Relaxed structures from a DFT study of interstitial H in amorphous In-Ga-Zn oxide (In:Ga:Zn = 1:1:4)

They can include metastable forms and reference structures, such as a clean host or a free molecule. Learned potentials proposed many of the starting structures, and made any amorphous part.

A periodic cell (Ga12HIn12O84Zn48, charge +1), relaxed in r2SCAN:
157
Lattice="12.4919 0 0 0 12.4919 0 0 0 12.4919" pbc="T T T"
Ga 2.503 2.108 0.069
Zn 0.639 7.046 0.128
O 1.958 0.342 0.215
O 2.853 4.642 0.217
Zn 5.407 10.861 0.216
O 9.611 6.037 0.314
Zn 3.909 6.328 0.349
In 7.403 6.355 0.333
O 5.403 7.506 0.33
O 5.637 0.298 0.437
O 6.417 4.564 0.548
O 11.303 0.865 0.773
O 8.502 2.178 0.904
O 9.667 9.12 0.896
O 8.415 11.805 1.06
Zn 11.599 9.754 1.348
Zn 2.754 11.329 1.308
Zn 0.444 0.302 1.539
Ga 7.334 3.379 1.615
O 3.278 2.401 1.749
O 0.838 10.846 1.791
In 9.668 0.768 2.003
Zn 4.91 1.194 1.985
Ga 3.153 4.215 1.98
Zn 10.198 5.275 1.961
O 0.372 6.654 2.049
O 7.375 7.394 2.146
Zn 5.549 8.323 2.065
O 5.711 10.265 2.052
O 3.977 5.876 2.394
Ga 8.944 8.345 2.376
Zn 7.451 11.081 2.54
O 6.013 2.647 2.7
O 8.327 4.486 2.707
O 3.576 12.37 2.745
O 10.728 11.765 3.04
O 0.709 1.479 3.146
In 2.111 6.665 3.158
O 9.801 6.921 3.155
O 11.623 9.121 3.245
O 11.05 4.249 3.326
Zn 0.23 3.372 3.426
O 1.916 4.403 3.376
O 2.211 8.757 3.395
Ga 0.821 9.908 3.418
Zn 11.672 7.17 3.55
O 8.419 9.648 3.594
Zn 4.888 11.234 3.589
Zn 2.593 1.312 3.71
Zn 8.071 6.063 3.718
O 9.099 1.621 3.846
O 6.601 12.28 3.832
O 5.068 8.355 3.956
Zn 12.086 0.148 4.068
Zn 9.383 3.475 4.053
Zn 10.233 10.305 4.146
Ga 5.685 3.095 4.447
Zn 5.073 6.446 4.391
O 3.921 2.515 4.646
Zn 6.845 8.901 4.627
Ga 7.719 0.832 4.818
O 0.646 11.053 4.808
Zn 3.416 8.849 4.938
Zn 3.12 4.366 5.023
O 3.119 6.493 4.994
O 7.041 6.978 5.003
O 5.216 4.699 5.254
O 3.941 10.784 5.262
O 6.965 2.379 5.544
O 0.138 3.613 5.532
O 11.689 6.915 5.519
O 9.044 4.853 5.612
O 11.61 0.633 5.846
O 2.155 0.959 5.769
H 0.926 4.164 5.847
Zn 2.2 11.512 5.889
In 11.064 4.955 6.085
O 10.419 9.96 6.074
O 6.813 10.06 6.125
O 8.668 0.003 6.178
Zn 3.82 1.623 6.409
Zn 0.548 1.829 6.374
Ga 5.296 10.947 6.541
Ga 10.981 8.241 6.626
O 2.489 8.476 6.607
O 2.116 4.78 6.67
Zn 11.853 11.236 6.657
In 7.887 6.446 6.759
Zn 8.537 10.645 6.79
O 5.22 0.283 6.865
Ga 10.09 0.937 6.875
Zn 8.114 3.327 6.926
Ga 2.624 6.622 6.868
O 10.051 2.767 7.105
Zn 5.084 4.605 7.311
O 9.502 7.53 7.442
O 1.12 11.212 7.551
O 7.005 4.797 7.716
O 4.275 6.372 7.785
O 4.55 2.683 7.976
O 4.56 10.152 8.043
O 11.816 4.957 8.105
O 12.009 8.563 8.134
Ga 5.97 1.376 8.185
Zn 1.2 4.13 8.228
O 10.854 12.356 8.2
O 7.651 1.97 8.324
O 0.497 2.209 8.307
Zn 5.141 8.274 8.297
In 1.533 9.23 8.255
O 6.974 7.542 8.4
Zn 11.201 3.094 8.653
O 1.702 6.972 8.7
O 8.331 10.413 8.707
Zn 0.647 0.235 8.783
Zn 3.918 11.692 8.902
In 12.133 6.728 9.282
In 8.827 8.456 9.348
O 5.603 0.076 9.538
O 2.645 0.449 9.485
Zn 3.144 2.467 9.496
Zn 9.837 11.623 9.614
O 2.358 4.294 9.737
In 7.004 5.743 9.664
In 3.382 6.233 9.859
Zn 7.144 11.425 9.916
O 4.357 8.187 10.094
In 8.44 2.42 10.231
O 10.27 7.154 10.189
O 1.523 9.912 10.235
O 8.573 4.542 10.278
O 10.554 2.712 10.402
O 5.16 5.269 10.451
O 12.468 12.147 10.585
O 8.542 0.229 10.686
O 10.088 10.027 10.742
Zn 12.092 10.127 10.864
O 7.59 7.391 10.991
Zn 2.006 11.769 11.045
Zn 10.194 5.223 11.059
Zn 5.178 0.975 11.189
O 6.628 2.312 11.212
O 12.27 5.711 11.204
Zn 5.934 8.488 11.188
O 3.863 2.366 11.331
Zn 2.928 8.955 11.293
In 11.824 1.468 11.419
Zn 1.303 4.532 11.437
O 6.828 10.23 11.465
Zn 5.343 3.748 11.603
O 2.424 7.145 11.773
O 0.893 2.728 11.933
Zn 10.367 7.83 12.029
Zn 8.764 10.47 12.18
O 3.522 10.572 12.178
O 12.145 8.717 12.275
Zn 7.539 0.754 12.431

A periodic cell (Ga12HIn12O84Zn48, charge +1), relaxed in HSE06:
157
Lattice="12.4919 0 0 0 12.4919 0 0 0 12.4919" pbc="T T T"
Ga 2.498 2.118 0.059
Zn 0.647 7.056 0.13
O 1.954 0.355 0.22
O 2.824 4.65 0.212
Zn 5.406 10.87 0.228
O 9.583 6.065 0.295
In 7.389 6.366 0.339
O 5.408 7.503 0.342
O 5.642 0.306 0.433
Zn 3.891 6.344 0.358
O 6.438 4.567 0.538
O 11.298 0.867 0.779
O 8.497 2.177 0.928
O 9.669 9.131 0.9
O 8.42 11.812 1.079
Zn 2.745 11.34 1.307
Zn 11.608 9.744 1.352
Zn 0.441 0.311 1.547
Ga 7.333 3.384 1.623
O 3.269 2.42 1.734
O 0.838 10.85 1.804
Zn 10.174 5.264 1.92
In 9.672 0.772 2.011
Zn 4.896 1.217 1.965
Ga 3.123 4.227 1.967
O 0.403 6.673 2.064
O 7.384 7.397 2.145
Zn 5.561 8.331 2.078
O 5.709 10.27 2.063
O 3.952 5.88 2.378
Ga 8.951 8.342 2.367
Zn 7.452 11.077 2.553
O 6.006 2.66 2.701
O 8.317 4.49 2.713
O 3.582 12.385 2.739
O 9.813 6.915 3.126
O 10.723 11.782 3.059
O 0.708 1.474 3.156
O 11.045 4.198 3.22
In 2.127 6.678 3.166
O 11.628 9.121 3.246
Zn 0.232 3.378 3.405
O 1.915 4.408 3.377
O 2.205 8.761 3.41
Ga 0.819 9.91 3.423
Zn 11.672 7.169 3.548
O 8.428 9.633 3.59
Zn 4.892 11.262 3.594
Zn 2.591 1.314 3.714
Zn 8.097 6.074 3.717
O 9.096 1.625 3.843
O 6.614 12.274 3.851
Zn 9.412 3.481 4.031
O 5.081 8.347 3.974
Zn 12.086 0.147 4.088
Zn 10.237 10.302 4.143
Ga 5.678 3.091 4.447
Zn 5.08 6.452 4.429
Zn 6.864 8.889 4.639
O 3.919 2.516 4.651
Ga 7.728 0.838 4.818
O 0.641 11.046 4.812
Zn 3.417 8.854 4.941
Zn 3.115 4.372 5.017
O 3.122 6.499 4.995
O 7.06 6.964 5.015
O 5.207 4.691 5.255
O 3.939 10.787 5.263
O 6.954 2.373 5.541
O 0.104 3.645 5.526
O 11.669 6.909 5.524
O 9.075 4.849 5.619
O 2.15 0.966 5.773
H 0.895 4.186 5.83
O 11.608 0.635 5.863
Zn 2.188 11.52 5.889
In 11.061 4.976 6.143
O 10.42 9.953 6.077
O 6.815 10.066 6.122
O 8.667 0.011 6.182
Zn 3.824 1.616 6.403
Zn 0.538 1.849 6.358
Ga 5.293 10.934 6.537
Ga 10.974 8.239 6.627
O 2.495 8.469 6.62
O 2.092 4.794 6.652
Zn 11.844 11.24 6.676
In 7.899 6.427 6.761
Zn 8.533 10.655 6.8
O 5.195 0.262 6.894
Ga 10.089 0.93 6.885
Zn 8.111 3.311 6.928
Ga 2.625 6.619 6.871
O 10.043 2.752 7.126
Zn 5.092 4.599 7.313
O 9.498 7.52 7.435
O 1.119 11.201 7.555
O 7.013 4.795 7.708
O 4.268 6.361 7.786
O 4.55 2.674 7.978
O 4.572 10.14 8.039
O 11.811 4.957 8.135
O 12.017 8.538 8.124
Ga 5.961 1.369 8.19
Zn 1.203 4.138 8.22
In 1.523 9.223 8.246
O 10.833 12.333 8.197
O 7.635 1.963 8.328
O 0.51 2.212 8.293
Zn 5.145 8.259 8.301
O 6.982 7.516 8.398
Zn 11.212 3.07 8.661
O 1.704 6.967 8.705
O 8.326 10.385 8.717
Zn 0.683 0.237 8.788
Zn 3.946 11.696 8.891
In 12.146 6.73 9.292
In 8.812 8.436 9.33
O 5.611 0.077 9.548
O 2.661 0.441 9.491
Zn 3.153 2.473 9.502
Zn 9.823 11.612 9.62
O 2.357 4.302 9.73
In 7.011 5.724 9.659
In 3.385 6.23 9.856
Zn 7.139 11.407 9.932
O 4.367 8.17 10.095
In 8.441 2.405 10.217
O 8.591 4.527 10.231
O 10.274 7.177 10.17
O 1.528 9.909 10.213
O 10.541 2.63 10.383
O 5.165 5.26 10.423
O 12.483 12.156 10.586
O 8.525 0.213 10.692
O 10.095 10.031 10.756
Zn 12.101 10.136 10.861
Zn 10.158 5.278 11.046
O 7.587 7.363 10.982
Zn 2.016 11.774 11.05
Zn 5.193 0.994 11.191
O 6.647 2.321 11.21
O 12.265 5.729 11.201
Zn 5.94 8.472 11.195
O 3.867 2.373 11.334
Zn 2.933 8.962 11.27
In 11.825 1.454 11.432
Zn 1.287 4.527 11.422
O 6.821 10.219 11.479
Zn 5.362 3.755 11.593
O 2.431 7.151 11.764
O 0.888 2.719 11.911
Zn 10.36 7.874 12.005
Zn 8.762 10.485 12.188
O 3.517 10.576 12.18
O 12.151 8.724 12.274
Zn 7.549 0.76 12.444

A periodic cell (Ga12In12O84Zn48), relaxed in r2SCAN:
156
Lattice="12.4919 0 0 0 12.4919 0 0 0 12.4919" pbc="T T T"
Ga 2.484 2.096 0.086
Zn 0.615 7.028 0.081
O 1.927 0.334 0.227
O 2.864 4.635 0.219
O 9.609 5.992 0.334
Zn 3.9 6.313 0.335
In 7.395 6.323 0.338
Zn 5.393 10.851 0.251
O 5.378 7.498 0.36
O 5.628 0.292 0.457
O 6.385 4.55 0.596
O 11.26 0.883 0.774
O 8.46 2.182 0.949
O 9.652 9.093 0.894
O 8.408 11.808 1.071
Zn 11.607 9.682 1.327
Zn 2.733 11.342 1.329
Zn 0.392 0.283 1.537
Ga 7.296 3.374 1.68
O 3.266 2.393 1.764
O 0.813 10.832 1.786
In 9.64 0.786 2.038
Zn 4.909 1.2 2.005
Ga 3.124 4.207 1.988
Zn 10.167 5.281 2.031
O 0.285 6.717 2.006
O 7.352 7.393 2.137
Zn 5.517 8.294 2.104
O 5.681 10.241 2.097
O 3.917 5.878 2.42
Ga 8.913 8.354 2.389
Zn 7.428 11.087 2.546
O 8.302 4.499 2.745
O 5.965 2.659 2.76
O 3.558 12.385 2.763
O 0.696 1.448 3.136
In 2.01 6.652 3.13
O 10.699 11.813 3.092
O 1.76 4.416 3.223
O 9.765 6.929 3.161
O 11.587 9.153 3.24
O 2.18 8.743 3.384
Ga 0.798 9.907 3.42
Zn 0.142 3.299 3.471
O 11.009 4.29 3.472
Zn 11.625 7.208 3.554
O 8.39 9.667 3.588
Zn 4.879 11.265 3.607
Zn 2.589 1.341 3.729
Zn 7.967 6.087 3.701
O 6.577 12.31 3.812
O 9.042 1.663 3.864
O 5.02 8.239 3.998
Zn 12.093 0.143 4.107
Zn 9.296 3.511 4.162
Zn 10.194 10.328 4.156
Zn 4.858 6.332 4.326
Ga 5.601 3.175 4.496
O 3.801 2.685 4.689
Zn 6.799 8.893 4.66
Ga 7.669 0.859 4.837
O 0.645 11.037 4.82
Zn 3.391 8.861 4.918
O 2.899 6.348 5.003
O 7.19 7.077 5.05
Zn 2.425 4.239 5.111
O 5.475 4.818 5.257
O 3.928 10.776 5.256
O 0.383 3.634 5.499
O 11.713 6.931 5.498
O 6.881 2.372 5.579
O 9.12 4.813 5.716
O 2.166 0.951 5.764
O 11.632 0.629 5.883
In 11.235 4.885 5.934
Zn 2.195 11.519 5.9
O 10.411 9.95 6.078
O 6.788 10.111 6.106
O 8.663 12.488 6.154
Zn 0.556 1.894 6.349
Zn 3.789 1.703 6.431
Ga 5.267 10.966 6.549
Ga 10.975 8.221 6.623
O 2.513 8.477 6.591
Zn 11.848 11.22 6.679
In 7.914 6.388 6.78
Zn 8.523 10.644 6.793
O 5.171 0.293 6.868
Ga 10.086 0.912 6.883
Ga 2.723 6.629 6.898
Zn 8.092 3.331 6.95
O 2.7 4.677 6.976
O 10.04 2.719 7.148
Zn 4.935 4.652 7.215
O 9.515 7.524 7.463
O 1.125 11.201 7.562
O 6.929 4.784 7.735
O 4.374 6.538 7.823
O 4.542 2.649 8.029
O 11.906 4.941 8.034
Zn 1.273 4.119 8.132
O 12.02 8.549 8.129
O 4.551 10.169 8.057
Ga 5.951 1.374 8.187
In 1.546 9.215 8.247
O 10.835 12.308 8.199
O 7.644 1.939 8.324
O 0.519 2.201 8.316
Zn 5.188 8.32 8.333
O 7.018 7.552 8.432
Zn 11.237 3.117 8.632
O 1.718 6.97 8.674
O 8.309 10.41 8.711
Zn 0.66 0.244 8.779
Zn 3.908 11.709 8.912
In 12.13 6.691 9.248
In 8.835 8.443 9.345
O 2.634 0.448 9.516
Zn 3.142 2.495 9.51
O 5.602 0.067 9.551
Zn 9.813 11.615 9.62
In 6.964 5.742 9.654
O 2.34 4.31 9.763
In 3.39 6.244 9.853
Zn 7.134 11.415 9.934
O 4.366 8.215 10.133
In 8.429 2.424 10.214
O 10.271 7.125 10.187
O 1.517 9.909 10.233
O 8.534 4.543 10.301
O 10.554 2.745 10.393
O 5.146 5.301 10.529
O 12.451 12.151 10.585
O 8.538 0.236 10.698
O 10.068 10.016 10.74
Zn 12.076 10.12 10.837
O 7.588 7.376 11.023
Zn 10.184 5.192 11.063
Zn 1.986 11.764 11.053
Zn 5.172 0.968 11.199
O 6.621 2.308 11.221
O 12.263 5.691 11.184
Zn 5.941 8.48 11.226
Zn 2.925 8.96 11.305
In 11.806 1.476 11.416
O 3.851 2.352 11.355
Zn 1.305 4.52 11.433
O 6.821 10.234 11.498
Zn 5.33 3.739 11.628
O 2.41 7.143 11.764
O 0.872 2.728 11.969
Zn 10.339 7.788 12.032
O 12.122 8.699 12.233
Zn 8.761 10.462 12.197
O 3.507 10.572 12.211
Zn 7.533 0.762 12.438

A periodic cell (Ga12HIn12O84Zn48, charge -1), relaxed in r2SCAN:
157
Lattice="12.4919 0 0 0 12.4919 0 0 0 12.4919" pbc="T T T"
Zn 0.62 6.956 0.045
O 3.154 4.602 0.102
O 1.882 0.28 0.235
Ga 2.459 2.021 0.155
O 9.629 5.919 0.274
In 7.455 6.298 0.286
Zn 5.391 10.817 0.254
O 5.648 0.248 0.417
Zn 3.936 6.397 0.361
O 5.425 7.54 0.351
O 6.35 4.572 0.478
O 11.251 0.883 0.657
O 8.457 2.154 0.799
O 9.664 9.002 0.901
O 8.457 11.782 1.031
Zn 11.641 9.532 1.339
Zn 2.721 11.31 1.333
Zn 0.3 0.213 1.508
Ga 7.308 3.37 1.519
O 3.298 2.388 1.805
O 0.814 10.786 1.787
Ga 3.16 4.229 1.913
In 9.668 0.813 1.951
Zn 4.986 1.16 1.977
Zn 10.17 5.248 2.006
O 0.292 6.765 1.985
O 7.364 7.343 2.11
Zn 5.598 8.308 2.121
O 5.715 10.245 2.107
O 3.857 5.957 2.35
Ga 8.926 8.287 2.439
Zn 7.468 11.105 2.518
O 6.043 2.611 2.646
O 8.35 4.468 2.591
O 3.614 12.37 2.714
O 0.697 1.442 3.071
O 1.797 4.429 3.149
In 1.978 6.676 3.132
O 9.825 6.86 3.077
O 10.746 11.896 3.116
O 11.611 9.148 3.269
Zn 0.18 3.302 3.402
O 2.205 8.762 3.424
Ga 0.809 9.922 3.445
O 11.043 4.276 3.47
O 8.439 9.707 3.521
Zn 2.627 1.374 3.591
Zn 7.72 5.976 3.643
Zn 11.615 7.185 3.571
Zn 4.934 11.29 3.617
O 9.077 1.688 3.772
O 6.632 12.335 3.791
Zn 9.279 3.546 4.099
O 5.122 8.235 4.051
Zn 10.213 10.362 4.113
Zn 12.105 0.237 4.162
Zn 4.793 6.316 4.172
Ga 5.783 3.291 4.355
O 6.128 5.066 4.482
O 3.99 2.929 4.723
Zn 6.881 8.929 4.704
Ga 7.746 0.888 4.802
O 0.649 11.074 4.831
Zn 3.468 8.89 4.915
O 2.964 6.325 4.96
O 7.793 7.326 4.98
Zn 2.48 4.267 5.094
O 3.973 10.799 5.259
O 0.471 3.649 5.441
O 2.351 0.97 5.536
O 6.962 2.426 5.502
O 11.741 6.888 5.503
O 9.164 4.695 5.755
In 11.271 4.829 5.924
Zn 2.23 11.566 5.884
O 11.815 0.741 5.989
O 10.428 9.917 6.043
O 8.796 0.051 6.109
O 6.848 10.223 6.071
Zn 3.932 1.77 6.327
Zn 0.815 1.939 6.344
O 2.514 8.475 6.547
Ga 10.954 8.174 6.609
Ga 5.312 11.02 6.555
Zn 11.89 11.165 6.617
In 7.929 6.359 6.7
O 5.252 0.345 6.837
Zn 8.585 10.708 6.791
Ga 10.204 0.924 6.938
Ga 2.792 6.652 6.877
Zn 8.1 3.314 6.969
O 2.8 4.739 6.98
O 10.078 2.69 7.328
O 9.578 7.394 7.509
O 1.149 11.197 7.537
O 6.841 4.801 7.616
H 1.705 2.403 7.678
Zn 4.797 4.57 7.838
O 4.4 6.601 7.827
O 11.985 4.858 8.024
O 4.607 10.166 8.038
O 4.48 2.583 8.106
Zn 1.331 4.072 8.062
O 12.01 8.517 8.114
In 1.524 9.19 8.214
O 10.859 12.165 8.168
Ga 5.918 1.36 8.267
Zn 5.221 8.333 8.334
O 7.591 1.988 8.358
O 7.053 7.579 8.365
O 1.723 6.973 8.65
O 8.332 10.397 8.686
Zn 11.23 3.138 8.818
Zn 0.473 0.082 8.865
Zn 3.877 11.611 8.967
In 12.139 6.636 9.239
In 8.891 8.407 9.325
O 0.171 1.944 9.39
O 2.571 0.302 9.527
Zn 2.9 2.329 9.486
O 5.579 0.005 9.563
In 6.935 5.8 9.569
O 2.314 4.285 9.738
Zn 9.839 11.572 9.665
In 3.325 6.27 9.884
Zn 7.156 11.394 9.906
O 5.064 5.072 10.1
O 4.397 8.19 10.145
O 10.284 7.011 10.184
O 1.541 9.839 10.207
In 8.35 2.48 10.277
O 8.378 4.588 10.305
O 8.533 0.255 10.633
O 10.422 3.007 10.633
O 10.011 9.899 10.721
O 12.344 11.97 10.707
Zn 12.052 10.043 10.879
O 7.575 7.382 10.98
Zn 10.148 5.024 11.054
Zn 1.888 11.703 11.067
Zn 5.11 0.952 11.191
O 6.5 2.322 11.2
O 12.377 5.672 11.168
Zn 5.969 8.512 11.222
In 11.89 1.591 11.341
O 3.715 2.251 11.314
Zn 2.944 8.955 11.293
Zn 1.369 4.436 11.429
O 6.84 10.245 11.5
Zn 5.15 3.765 11.564
O 2.441 7.135 11.777
Zn 10.346 7.69 12.02
O 12.123 8.623 12.214
Zn 8.77 10.36 12.222
O 3.515 10.531 12.237
O 0.856 2.825 12.31
Zn 7.533 0.683 12.374

A periodic cell (Ga12HIn12O84Zn48, charge -1), relaxed in HSE06:
157
Lattice="12.4919 0 0 0 12.4919 0 0 0 12.4919" pbc="T T T"
Zn 0.64 6.979 0.047
Ga 2.463 2.038 0.144
O 3.124 4.614 0.113
O 1.893 0.297 0.242
O 9.599 5.911 0.26
In 7.437 6.309 0.3
Zn 5.392 10.829 0.26
O 5.659 0.257 0.406
Zn 3.927 6.404 0.366
O 5.43 7.534 0.364
O 6.381 4.565 0.469
O 11.252 0.903 0.66
O 8.46 2.145 0.827
O 9.653 8.992 0.9
O 8.467 11.779 1.036
Zn 11.631 9.538 1.342
Zn 2.715 11.319 1.333
Zn 0.307 0.236 1.503
Ga 7.316 3.365 1.529
O 3.288 2.405 1.797
O 0.812 10.799 1.793
Zn 4.97 1.18 1.947
Ga 3.137 4.239 1.911
In 9.676 0.805 1.951
Zn 10.146 5.239 1.997
O 0.323 6.772 1.996
O 7.362 7.338 2.117
Zn 5.603 8.321 2.129
O 5.717 10.253 2.11
O 3.842 5.961 2.349
Ga 8.923 8.279 2.435
Zn 7.475 11.1 2.525
O 6.042 2.608 2.639
O 8.348 4.457 2.606
O 3.623 12.385 2.709
O 0.686 1.447 3.084
In 1.991 6.688 3.14
O 9.828 6.859 3.061
O 10.741 11.893 3.117
O 1.799 4.439 3.163
O 11.614 9.148 3.264
Zn 0.182 3.318 3.406
O 2.195 8.767 3.433
Ga 0.804 9.928 3.441
O 11.045 4.281 3.457
O 8.443 9.691 3.52
Zn 2.616 1.369 3.589
Zn 7.706 5.966 3.646
Zn 11.612 7.184 3.559
Zn 4.944 11.318 3.619
O 9.097 1.679 3.772
O 6.657 12.323 3.809
Zn 9.305 3.54 4.1
O 5.126 8.233 4.058
Zn 10.215 10.352 4.112
Zn 12.094 0.234 4.168
Zn 4.786 6.318 4.171
Ga 5.784 3.281 4.347
O 6.11 5.055 4.458
O 3.997 2.928 4.729
Zn 6.894 8.91 4.719
Ga 7.767 0.889 4.8
O 0.644 11.072 4.828
Zn 3.464 8.896 4.915
O 2.961 6.337 4.963
O 7.788 7.3 4.996
Zn 2.487 4.274 5.094
O 3.971 10.802 5.253
O 2.341 0.975 5.539
O 6.972 2.424 5.485
O 0.459 3.667 5.452
O 11.733 6.894 5.501
O 9.196 4.689 5.774
In 11.283 4.854 5.932
Zn 2.22 11.57 5.881
O 11.805 0.738 5.998
O 10.436 9.91 6.045
O 8.798 0.048 6.115
O 6.839 10.215 6.076
Zn 3.924 1.769 6.326
Zn 0.802 1.946 6.33
Ga 5.304 11.011 6.55
Ga 10.958 8.175 6.614
O 2.519 8.476 6.559
Zn 11.891 11.168 6.62
In 7.955 6.351 6.712
O 5.228 0.331 6.847
Zn 8.575 10.707 6.798
Ga 2.797 6.658 6.883
Ga 10.202 0.911 6.953
Zn 8.094 3.309 6.973
O 2.807 4.751 6.973
O 10.053 2.661 7.362
O 9.576 7.41 7.508
O 1.149 11.184 7.54
O 6.838 4.814 7.597
H 1.684 2.407 7.693
Zn 4.797 4.572 7.827
O 4.397 6.602 7.836
O 11.98 4.865 8.03
O 4.607 10.166 8.032
O 4.48 2.581 8.104
Zn 1.338 4.1 8.059
O 12.02 8.491 8.114
In 1.515 9.182 8.21
O 10.856 12.147 8.172
Ga 5.903 1.349 8.26
O 7.567 1.977 8.349
Zn 5.229 8.331 8.337
O 7.066 7.567 8.375
O 1.726 6.969 8.65
O 8.327 10.378 8.693
Zn 11.222 3.138 8.824
Zn 0.468 0.071 8.883
Zn 3.886 11.617 8.965
In 12.146 6.63 9.249
In 8.892 8.396 9.323
O 0.145 1.932 9.398
O 2.573 0.3 9.535
Zn 2.906 2.332 9.487
O 5.58 0.007 9.564
In 6.931 5.795 9.558
O 2.325 4.295 9.733
Zn 9.826 11.554 9.661
In 3.329 6.278 9.878
Zn 7.152 11.386 9.914
O 5.069 5.093 10.108
O 4.409 8.187 10.145
In 8.352 2.466 10.239
O 8.387 4.566 10.199
O 10.285 7.006 10.175
O 1.542 9.834 10.191
O 8.529 0.25 10.624
O 10.405 2.999 10.643
O 10.007 9.885 10.717
O 12.348 11.966 10.728
Zn 12.054 10.036 10.874
Zn 10.095 5.024 11.039
O 7.572 7.35 10.984
Zn 1.885 11.711 11.074
Zn 5.127 0.969 11.187
O 6.529 2.324 11.197
O 12.399 5.701 11.168
Zn 5.978 8.492 11.229
In 11.882 1.597 11.342
O 3.73 2.266 11.317
Zn 2.954 8.967 11.273
Zn 1.369 4.443 11.42
Zn 5.184 3.766 11.547
O 6.834 10.234 11.504
O 2.459 7.146 11.767
Zn 10.344 7.684 12.013
O 12.114 8.628 12.223
Zn 8.763 10.351 12.224
O 3.514 10.537 12.24
O 0.859 2.82 12.284
Zn 7.552 0.689 12.377

A periodic cell (Ga12HIn12O84Zn48, charge +1), relaxed in r2SCAN:
157
Lattice="12.4919 0 0 0 12.4919 0 0 0 12.4919" pbc="T T T"
Zn 0.627 7.037 0.043
Ga 2.484 2.027 0.066
O 2.905 4.653 0.111
Zn 5.439 10.84 0.249
O 1.934 0.281 0.252
Zn 3.873 6.384 0.309
O 5.673 0.273 0.414
O 9.604 5.947 0.368
In 7.392 6.317 0.355
O 5.388 7.526 0.357
O 6.382 4.548 0.607
O 11.281 0.896 0.807
O 8.52 2.179 0.934
O 9.605 9.014 0.976
O 8.431 11.789 1.092
Zn 2.757 11.289 1.342
Zn 11.581 9.667 1.365
Zn 0.393 0.226 1.541
Ga 7.332 3.356 1.648
O 3.23 2.406 1.756
O 0.838 10.794 1.807
Zn 4.886 1.204 1.894
Ga 3.01 4.223 1.878
O 0.173 6.714 1.956
In 9.655 0.78 2.059
Zn 10.104 5.282 2.114
Zn 5.55 8.355 2.091
O 5.723 10.271 2.112
O 7.288 7.303 2.229
O 3.713 5.949 2.301
Ga 8.857 8.27 2.48
Zn 7.492 11.058 2.591
O 6.02 2.545 2.684
O 3.593 12.401 2.732
O 8.296 4.461 2.788
O 0.698 1.41 3.129
O 1.694 4.397 3.149
O 10.698 11.771 3.091
In 1.826 6.615 3.166
O 9.681 6.869 3.297
O 11.581 9.149 3.267
Zn 0.126 3.229 3.436
O 2.164 8.678 3.386
Ga 0.804 9.878 3.438
O 11.057 4.301 3.532
Zn 11.54 7.22 3.542
Zn 4.949 11.356 3.607
Zn 2.612 1.355 3.677
O 8.365 9.603 3.676
Zn 7.68 5.971 3.8
O 9.115 1.649 3.905
O 6.677 12.252 3.896
Zn 4.64 6.327 3.976
O 5.06 8.21 4.01
Zn 12.086 0.115 4.105
Zn 9.331 3.506 4.199
Zn 10.181 10.308 4.185
Ga 5.673 3.157 4.38
O 5.806 4.972 4.619
O 3.883 2.769 4.701
Zn 6.804 8.82 4.786
Zn 3.437 8.931 4.849
O 0.669 11.028 4.822
Ga 7.719 0.874 4.879
O 2.845 6.18 4.995
Zn 2.446 4.157 5.056
O 3.963 10.81 5.219
O 7.23 7.03 5.341
O 6.947 2.452 5.521
O 0.512 3.616 5.496
O 11.837 6.986 5.485
O 2.22 0.98 5.67
O 9.316 4.818 5.745
O 11.673 0.638 5.885
In 11.405 4.918 5.85
Zn 2.228 11.551 5.863
O 10.485 9.968 6.098
O 8.691 12.479 6.2
O 6.747 10.015 6.263
Zn 3.848 1.669 6.392
Zn 0.617 1.866 6.364
Zn 5.789 5.773 6.408
O 2.45 8.503 6.444
Ga 11.211 8.316 6.639
Ga 5.25 10.982 6.567
Zn 11.925 11.232 6.678
O 5.301 0.308 6.778
In 8.456 6.445 6.848
Ga 2.792 6.708 6.833
Zn 8.502 10.654 6.835
Ga 10.138 0.88 6.911
Zn 8.118 3.326 6.967
O 2.731 4.593 7.025
O 10.01 2.666 7.21
H 3.509 4.192 7.461
O 4.541 6.712 7.502
O 1.207 11.25 7.55
O 7.139 4.952 7.577
O 9.847 7.623 7.642
O 11.938 4.976 8.009
O 4.397 10.173 8.027
O 4.386 2.471 8.086
Ga 5.896 1.372 8.208
Zn 1.22 4.105 8.213
O 12.236 8.602 8.163
In 1.752 9.287 8.222
O 10.92 12.297 8.227
O 7.554 2.021 8.349
O 0.51 2.2 8.317
Zn 5.346 8.405 8.288
O 7.183 7.608 8.428
Zn 11.22 3.141 8.631
O 1.873 6.928 8.568
O 8.372 10.45 8.748
Zn 0.614 0.228 8.814
Zn 3.874 11.706 8.984
In 12.17 6.74 9.23
O 5.605 0.019 9.543
In 8.907 8.507 9.463
O 2.578 0.41 9.592
Zn 3.092 2.411 9.559
In 7.007 5.776 9.578
O 2.38 4.29 9.744
Zn 9.875 11.637 9.665
In 3.428 6.222 9.85
Zn 7.184 11.442 9.957
O 4.429 8.181 10.051
In 8.434 2.453 10.206
O 8.568 4.57 10.214
O 1.566 9.901 10.23
O 10.331 7.141 10.258
O 10.569 2.789 10.413
O 5.195 5.293 10.437
O 12.408 12.12 10.625
O 8.576 0.279 10.689
O 10.072 10.016 10.79
Zn 12.099 10.083 10.846
O 7.609 7.357 11.047
Zn 10.194 5.195 11.058
O 12.323 5.701 11.136
Zn 1.95 11.726 11.088
Zn 5.222 0.981 11.172
O 6.646 2.334 11.248
Zn 5.973 8.468 11.205
Zn 2.999 8.963 11.272
In 11.775 1.474 11.434
O 3.873 2.329 11.381
Zn 1.314 4.488 11.398
O 6.86 10.217 11.492
Zn 5.331 3.762 11.607
O 2.417 7.164 11.693
O 0.898 2.69 11.923
Zn 10.356 7.732 12.127
O 3.558 10.529 12.237
O 12.115 8.71 12.267
Zn 8.769 10.408 12.259
Zn 7.58 0.756 12.44
